Relaxed structures from a DFT study of CO adsorbed on Si-terminated CoSi2(111) precovered with 3.6 CO per nm²

They can include metastable forms and reference structures, such as a clean host or a free molecule. Learned potentials proposed many of the starting structures, and made any amorphous part.

A slab (C5Co36O5Si72), relaxed in rev-vdW-DF2 with the first 54 atoms held:
118
Lattice="11.3475 0 0 -5.6737 9.8272 0 0 0 27.5" pbc="T T F"
Si 0 2.184 6
Si 3.783 2.184 6
Si 7.565 2.184 6
Si -1.891 5.46 6
Si 1.891 5.46 6
Si 5.674 5.46 6
Si -3.782 8.735 6
Si 0 8.735 6
Si 3.783 8.735 6
Co 1.891 1.092 6.772
Co 5.674 1.092 6.772
Co 9.456 1.092 6.772
Co 0 4.368 6.772
Co 3.783 4.368 6.772
Co 7.565 4.368 6.772
Co -1.891 7.643 6.772
Co 1.891 7.643 6.772
Co 5.674 7.643 6.772
Si 0 0 7.544
Si 3.783 0 7.544
Si 7.565 0 7.544
Si -1.891 3.276 7.544
Si 1.891 3.276 7.544
Si 5.674 3.276 7.544
Si -3.783 6.552 7.544
Si 0 6.552 7.544
Si 3.783 6.552 7.544
Si 1.891 1.092 9.088
Si 5.674 1.092 9.088
Si 9.456 1.092 9.088
Si 0 4.368 9.088
Si 3.783 4.368 9.088
Si 7.565 4.368 9.088
Si -1.891 7.643 9.088
Si 1.891 7.643 9.088
Si 5.674 7.643 9.088
Co 0 0 9.861
Co 3.783 0 9.861
Co 7.565 0 9.861
Co -1.891 3.276 9.861
Co 1.891 3.276 9.861
Co 5.674 3.276 9.861
Co -3.783 6.552 9.861
Co 0 6.552 9.861
Co 3.783 6.552 9.861
Si 0 2.184 10.633
Si 3.783 2.184 10.633
Si 7.565 2.184 10.633
Si -1.891 5.46 10.633
Si 1.891 5.46 10.633
Si 5.674 5.46 10.633
Si -3.782 8.735 10.633
Si 0 8.735 10.633
Si 3.783 8.735 10.633
Si 0.008 0.013 12.16
Si 3.754 0.017 12.168
Si -1.903 3.301 12.15
Si 1.864 3.272 12.15
Si 5.68 3.292 12.168
Si 7.55 6.539 12.161
Si 0.005 6.551 12.15
Si 3.758 6.571 12.162
Si 1.882 9.814 12.168
Co 3.77 2.213 12.946
Co 7.573 2.18 12.947
Co -0.03 8.732 12.948
Co -0.032 2.203 12.998
Co 1.88 5.444 12.998
Co -1.882 5.478 12.997
Co 5.641 5.479 12.998
Co -3.794 8.717 12.998
Co 3.793 8.754 13
Si 1.88 1.101 13.685
Si 5.661 1.101 13.673
Si 9.442 1.102 13.703
Si -0.013 4.376 13.703
Si 3.767 4.374 13.703
Si 7.553 4.372 13.684
Si -1.9 7.651 13.701
Si 1.875 7.654 13.686
Si 5.661 7.652 13.728
Si 7.574 2.149 15.214
Si 3.792 2.24 15.214
Si -0.07 8.748 15.215
Si -0.061 2.225 15.268
Si 1.87 5.418 15.268
Si -1.861 5.493 15.267
Si 5.613 5.463 15.275
Si -3.771 8.713 15.276
Si 3.781 8.788 15.277
Co 1.877 1.107 15.999
Co 5.656 1.104 16.002
Co 7.548 4.374 15.998
Co 1.869 7.656 16
Co 9.44 1.098 16.389
Co -0.018 4.38 16.409
Co 3.767 4.384 16.387
Co -1.914 7.655 16.387
Co 5.657 7.655 16.391
Si 0.073 0.064 16.628
Si 3.775 0.12 16.644
Si 1.885 3.186 16.643
Si 5.746 3.224 16.646
Si 9.346 3.328 16.643
Si 7.549 6.457 16.628
Si 0.065 6.622 16.642
Si 3.675 6.615 16.628
Si 1.774 9.792 16.646
C 9.424 1.044 18.132
C 3.841 4.398 18.129
C -1.935 7.696 18.13
C 5.672 7.652 18.137
C -0.007 4.369 18.153
O 9.421 1.015 19.294
O 0.001 4.363 19.315
O 3.878 4.411 19.291
O -1.945 7.711 19.292
O 5.683 7.65 19.299

A slab (C5Co36O5Si72), relaxed in rev-vdW-DF2 with the first 54 atoms held:
118
Lattice="11.3475 0 0 -5.6737 9.8272 0 0 0 27.5" pbc="T T F"
Si 0 2.184 6
Si 3.783 2.184 6
Si 7.565 2.184 6
Si -1.891 5.46 6
Si 1.891 5.46 6
Si 5.674 5.46 6
Si -3.782 8.735 6
Si 0 8.735 6
Si 3.783 8.735 6
Co 1.891 1.092 6.772
Co 5.674 1.092 6.772
Co 9.456 1.092 6.772
Co 0 4.368 6.772
Co 3.783 4.368 6.772
Co 7.565 4.368 6.772
Co -1.891 7.643 6.772
Co 1.891 7.643 6.772
Co 5.674 7.643 6.772
Si 0 0 7.544
Si 3.783 0 7.544
Si 7.565 0 7.544
Si -1.891 3.276 7.544
Si 1.891 3.276 7.544
Si 5.674 3.276 7.544
Si -3.783 6.552 7.544
Si 0 6.552 7.544
Si 3.783 6.552 7.544
Si 1.891 1.092 9.088
Si 5.674 1.092 9.088
Si 9.456 1.092 9.088
Si 0 4.368 9.088
Si 3.783 4.368 9.088
Si 7.565 4.368 9.088
Si -1.891 7.643 9.088
Si 1.891 7.643 9.088
Si 5.674 7.643 9.088
Co 0 0 9.861
Co 3.783 0 9.861
Co 7.565 0 9.861
Co -1.891 3.276 9.861
Co 1.891 3.276 9.861
Co 5.674 3.276 9.861
Co -3.783 6.552 9.861
Co 0 6.552 9.861
Co 3.783 6.552 9.861
Si 0 2.184 10.633
Si 3.783 2.184 10.633
Si 7.565 2.184 10.633
Si -1.891 5.46 10.633
Si 1.891 5.46 10.633
Si 5.674 5.46 10.633
Si -3.782 8.735 10.633
Si 0 8.735 10.633
Si 3.783 8.735 10.633
Si 3.772 0.026 12.15
Si 5.681 3.271 12.146
Si 7.538 6.548 12.15
Si 0.001 -0.001 12.157
Si 7.531 0.016 12.162
Si 1.877 3.265 12.168
Si 9.425 3.297 12.162
Si -0.013 6.559 12.178
Si 3.784 6.57 12.168
Co -0.034 2.182 12.946
Co 1.896 5.457 12.944
Co -3.779 8.733 12.947
Co 3.767 8.765 12.946
Co 3.788 2.201 13
Co 5.661 5.446 13
Co -1.927 5.48 13.004
Co -0.036 8.757 13.004
Co 7.553 2.191 13.066
Si 1.871 1.099 13.678
Si 5.653 1.101 13.726
Si 9.449 1.096 13.697
Si -0.012 4.375 13.68
Si 3.768 4.376 13.697
Si 7.546 4.381 13.726
Si 1.879 7.65 13.68
Si -1.914 7.656 13.712
Si 5.658 7.657 13.678
Si -0.05 2.151 15.215
Si 1.92 5.443 15.22
Si -3.778 8.733 15.206
Si 3.786 8.795 15.215
Si 3.748 2.213 15.265
Si 7.582 2.174 15.335
Si -1.932 5.51 15.284
Si 5.631 5.475 15.265
Si -0.064 8.745 15.284
Co 1.865 1.101 16.008
Co -0.015 4.379 15.993
Co 1.874 7.651 15.993
Co 5.653 7.662 16.008
Co 5.651 1.098 16.418
Co 9.438 1.103 16.399
Co 3.761 4.38 16.375
Co 7.548 4.385 16.417
Co -1.907 7.652 16.395
Si 1.775 3.235 16.641
Si -1.802 3.337 16.649
Si 5.648 3.29 16.589
Si 0.083 6.504 16.636
Si 3.759 6.673 16.641
Si 1.883 9.72 16.649
Si 3.659 0.054 16.66
Si 7.457 6.631 16.66
Si -5.606 9.788 16.659
C 9.438 1.105 18.142
C 3.685 4.424 18.117
C -1.817 7.601 18.136
C 5.67 1.075 18.161
C 7.576 4.38 18.161
O 5.683 1.071 19.323
O 9.43 1.11 19.304
O 3.653 4.442 19.278
O 7.586 4.371 19.323
O -1.781 7.58 19.297

A slab (C5Co36O5Si72), relaxed in rev-vdW-DF2 with the first 54 atoms held:
118
Lattice="11.3475 0 0 -5.6737 9.8272 0 0 0 27.5" pbc="T T F"
Si 0 2.184 6
Si 3.783 2.184 6
Si 7.565 2.184 6
Si -1.891 5.46 6
Si 1.891 5.46 6
Si 5.674 5.46 6
Si -3.782 8.735 6
Si 0 8.735 6
Si 3.783 8.735 6
Co 1.891 1.092 6.772
Co 5.674 1.092 6.772
Co 9.456 1.092 6.772
Co 0 4.368 6.772
Co 3.783 4.368 6.772
Co 7.565 4.368 6.772
Co -1.891 7.643 6.772
Co 1.891 7.643 6.772
Co 5.674 7.643 6.772
Si 0 0 7.544
Si 3.783 0 7.544
Si 7.565 0 7.544
Si -1.891 3.276 7.544
Si 1.891 3.276 7.544
Si 5.674 3.276 7.544
Si -3.783 6.552 7.544
Si 0 6.552 7.544
Si 3.783 6.552 7.544
Si 1.891 1.092 9.088
Si 5.674 1.092 9.088
Si 9.456 1.092 9.088
Si 0 4.368 9.088
Si 3.783 4.368 9.088
Si 7.565 4.368 9.088
Si -1.891 7.643 9.088
Si 1.891 7.643 9.088
Si 5.674 7.643 9.088
Co 0 0 9.861
Co 3.783 0 9.861
Co 7.565 0 9.861
Co -1.891 3.276 9.861
Co 1.891 3.276 9.861
Co 5.674 3.276 9.861
Co -3.783 6.552 9.861
Co 0 6.552 9.861
Co 3.783 6.552 9.861
Si 0 2.184 10.633
Si 3.783 2.184 10.633
Si 7.565 2.184 10.633
Si -1.891 5.46 10.633
Si 1.891 5.46 10.633
Si 5.674 5.46 10.633
Si -3.782 8.735 10.633
Si 0 8.735 10.633
Si 3.783 8.735 10.633
Si 5.664 3.298 12.145
Si 7.541 6.549 12.145
Si 3.78 6.553 12.149
Si 0.001 0.002 12.157
Si 3.757 0.014 12.161
Si 7.549 0.007 12.179
Si 1.89 3.274 12.157
Si 9.425 3.294 12.169
Si -0.014 6.562 12.179
Co -0.015 2.193 12.908
Co 1.896 5.457 12.95
Co 3.787 8.732 12.95
Co 3.787 2.203 12.999
Co 7.531 2.204 13.002
Co -1.925 5.479 13.002
Co -3.797 8.723 12.999
Co -0.035 8.755 13.003
Co 5.657 5.469 13.056
Si 1.87 1.104 13.68
Si 5.654 1.104 13.727
Si 9.446 1.097 13.679
Si -0.009 4.374 13.679
Si 3.761 4.375 13.692
Si 7.548 4.377 13.719
Si 1.881 7.649 13.686
Si -1.911 7.654 13.727
Si 5.656 7.659 13.692
Si -0.02 2.196 15.156
Si 1.903 5.423 15.221
Si 3.82 8.744 15.221
Si 3.741 2.223 15.265
Si 7.568 2.186 15.277
Si -1.891 5.455 15.277
Si 5.61 5.497 15.314
Si -3.837 8.752 15.265
Si -0.032 8.754 15.291
Co 1.869 1.105 16.014
Co 9.443 1.098 16.011
Co -0.012 4.376 16.011
Co 1.878 7.651 15.998
Co 5.656 1.097 16.389
Co 3.765 4.374 16.406
Co 7.549 4.377 16.399
Co -1.904 7.656 16.388
Co 5.66 7.656 16.406
Si 3.674 0.063 16.639
Si 5.656 3.277 16.579
Si 0.089 6.503 16.648
Si -3.792 6.567 16.579
Si 1.977 9.775 16.648
Si -0.024 0.131 16.678
Si -1.791 3.218 16.675
Si 1.766 3.231 16.678
Si 3.665 6.619 16.666
C 5.707 1.047 18.132
C 3.747 4.35 18.149
C 7.589 4.354 18.142
C -1.832 7.636 18.132
C 5.672 7.685 18.149
O 5.726 1.033 19.294
O 3.754 4.335 19.31
O 7.593 4.352 19.304
O -1.808 7.625 19.293
O 5.689 7.687 19.311

A slab (C4Co36O4Si72), relaxed in rev-vdW-DF2 with the first 54 atoms held:
116
Lattice="11.3475 0 0 -5.6737 9.8272 0 0 0 27.5" pbc="T T F"
Si 0 2.184 6
Si 3.783 2.184 6
Si 7.565 2.184 6
Si -1.891 5.46 6
Si 1.891 5.46 6
Si 5.674 5.46 6
Si -3.782 8.735 6
Si 0 8.735 6
Si 3.783 8.735 6
Co 1.891 1.092 6.772
Co 5.674 1.092 6.772
Co 9.456 1.092 6.772
Co 0 4.368 6.772
Co 3.783 4.368 6.772
Co 7.565 4.368 6.772
Co -1.891 7.643 6.772
Co 1.891 7.643 6.772
Co 5.674 7.643 6.772
Si 0 0 7.544
Si 3.783 0 7.544
Si 7.565 0 7.544
Si -1.891 3.276 7.544
Si 1.891 3.276 7.544
Si 5.674 3.276 7.544
Si -3.783 6.552 7.544
Si 0 6.552 7.544
Si 3.783 6.552 7.544
Si 1.891 1.092 9.088
Si 5.674 1.092 9.088
Si 9.456 1.092 9.088
Si 0 4.368 9.088
Si 3.783 4.368 9.088
Si 7.565 4.368 9.088
Si -1.891 7.643 9.088
Si 1.891 7.643 9.088
Si 5.674 7.643 9.088
Co 0 0 9.861
Co 3.783 0 9.861
Co 7.565 0 9.861
Co -1.891 3.276 9.861
Co 1.891 3.276 9.861
Co 5.674 3.276 9.861
Co -3.783 6.552 9.861
Co 0 6.552 9.861
Co 3.783 6.552 9.861
Si 0 2.184 10.633
Si 3.783 2.184 10.633
Si 7.565 2.184 10.633
Si -1.891 5.46 10.633
Si 1.891 5.46 10.633
Si 5.674 5.46 10.633
Si -3.782 8.735 10.633
Si 0 8.735 10.633
Si 3.783 8.735 10.633
Si 0.002 0.014 12.172
Si -1.904 3.296 12.162
Si 1.864 3.272 12.167
Si 5.679 3.29 12.182
Si -0.012 6.559 12.15
Si 3.757 6.571 12.178
Si 7.564 6.55 12.162
Si -1.92 9.823 12.167
Si 1.885 9.815 12.178
Co 3.769 2.187 12.908
Co 1.859 5.457 12.947
Co -0.03 8.729 12.949
Co -0.032 2.202 12.996
Co 7.575 2.178 12.95
Co -1.883 5.477 12.991
Co 5.662 5.489 12.95
Co -3.794 8.717 12.996
Co 3.793 8.754 13
Si 1.881 1.1 13.69
Si 5.66 1.099 13.676
Si 9.442 1.102 13.748
Si -0.015 4.379 13.723
Si 3.767 4.374 13.675
Si 7.55 4.373 13.685
Si -1.902 7.649 13.722
Si 1.874 7.65 13.696
Si 5.663 7.649 13.747
Si 3.782 2.209 15.169
Si 7.536 2.168 15.231
Si 1.842 5.428 15.22
Si 5.621 5.48 15.231
Si -0.073 8.748 15.222
Si -0.031 2.238 15.278
Si -1.873 5.497 15.266
Si -3.775 8.72 15.279
Si 3.768 8.753 15.292
Co 1.87 1.107 16.002
Co 5.651 1.102 16.002
Co 3.755 4.38 16
Co 7.537 4.379 15.993
Co 1.862 7.653 16.007
Co 9.433 1.101 16.364
Co -0.031 4.377 16.369
Co -1.924 7.655 16.371
Co 5.644 7.659 16.364
Si 0.068 0.064 16.623
Si 5.636 3.281 16.643
Si 9.335 3.333 16.629
Si 3.662 6.5 16.65
Si 7.53 6.457 16.633
Si 3.768 0.134 16.668
Si 1.976 3.236 16.667
Si 0.063 6.615 16.651
Si 1.766 9.787 16.652
C 9.407 1.067 18.111
C 0.002 4.314 18.114
C -1.95 7.706 18.116
C 5.578 7.656 18.11
O 9.401 1.052 19.273
O 0.01 4.28 19.275
O -1.97 7.725 19.278
O 5.543 7.66 19.271
